Relaxed crystal structures

Ca2Eu2Sb2O (I4/mmm), relaxed in r2SCAN+rVV10:
{"group": "I4/mmm", "cell": {"a": 4.715, "c": 16.627}, "sites": [["Ca", "4c", 0, 0.5, 0], ["Eu", "4e", 0, 0, 0.1653], ["Sb", "4e", 0, 0, 0.3638], ["O", "2a", 0, 0, 0]]}

Sc4Sb2O (I4/mmm), relaxed in PBE:
{"group": "I4/mmm", "cell": {"a": 4.233, "c": 15.757}, "sites": [["Sc", "4c", 0, 0.5, 0], ["Sc", "4e", 0, 0, 0.1738], ["Sb", "4e", 0, 0, 0.3598], ["O", "2a", 0, 0, 0]]}

Ba2SbO4 (I4/mmm), relaxed in r2SCAN+rVV10:
{"group": "I4/mmm", "cell": {"a": 4.217, "c": 13.411}, "sites": [["O", "4c", 0, 0.5, 0], ["O", "4e", 0, 0, 0.1605], ["Ba", "4e", 0, 0, 0.3532], ["Sb", "2a", 0, 0, 0]]}

Ca2La2Sb2O (I4/mmm), relaxed in r2SCAN+rVV10:
{"group": "I4/mmm", "cell": {"a": 4.775, "c": 17.448}, "sites": [["La", "4c", 0, 0.5, 0], ["Ca", "4e", 0, 0, 0.1769], ["Sb", "4e", 0, 0, 0.3581], ["O", "2a", 0, 0, 0]]}

Ca2Y2Sb2O (I4/mmm), relaxed in r2SCAN+rVV10:
{"group": "I4/mmm", "cell": {"a": 4.511, "c": 16.49}, "sites": [["Ca", "4c", 0, 0.5, 0], ["Y", "4e", 0, 0, 0.174], ["Sb", "4e", 0, 0, 0.3598], ["O", "2a", 0, 0, 0]]}

Ca2Y2Sn2O (I4/mmm), relaxed in r2SCAN+rVV10:
{"group": "I4/mmm", "cell": {"a": 4.587, "c": 16.302}, "sites": [["Ca", "4c", 0, 0.5, 0], ["Y", "4e", 0, 0, 0.1654], ["Sn", "4e", 0, 0, 0.3562], ["O", "2a", 0, 0, 0]]}

Na2Y2Sb2O (I4/mmm), relaxed in r2SCAN+rVV10:
{"group": "I4/mmm", "cell": {"a": 4.514, "c": 15.549}, "sites": [["Na", "4c", 0, 0.5, 0], ["Y", "4e", 0, 0, 0.1474], ["Sb", "4e", 0, 0, 0.351], ["O", "2a", 0, 0, 0]]}

Na2La2Sb2O (I4/mmm), relaxed in r2SCAN+rVV10:
{"group": "I4/mmm", "cell": {"a": 4.702, "c": 16.217}, "sites": [["Na", "4c", 0, 0.5, 0], ["La", "4e", 0, 0, 0.1478], ["Sb", "4e", 0, 0, 0.3558], ["O", "2a", 0, 0, 0]]}

Na2Sc2Sb2O (I4/mmm), relaxed in r2SCAN+rVV10:
{"group": "I4/mmm", "cell": {"a": 4.378, "c": 14.826}, "sites": [["Na", "4c", 0, 0.5, 0], ["Sc", "4e", 0, 0, 0.1444], ["Sb", "4e", 0, 0, 0.3448], ["O", "2a", 0, 0, 0]]}

Ca2Yb2Sb2O (I4/mmm), relaxed in r2SCAN+rVV10:
{"group": "I4/mmm", "cell": {"a": 4.634, "c": 16.049}, "sites": [["Ca", "4c", 0, 0.5, 0], ["Yb", "4e", 0, 0, 0.1641], ["Sb", "4e", 0, 0, 0.3588], ["O", "2a", 0, 0, 0]]}
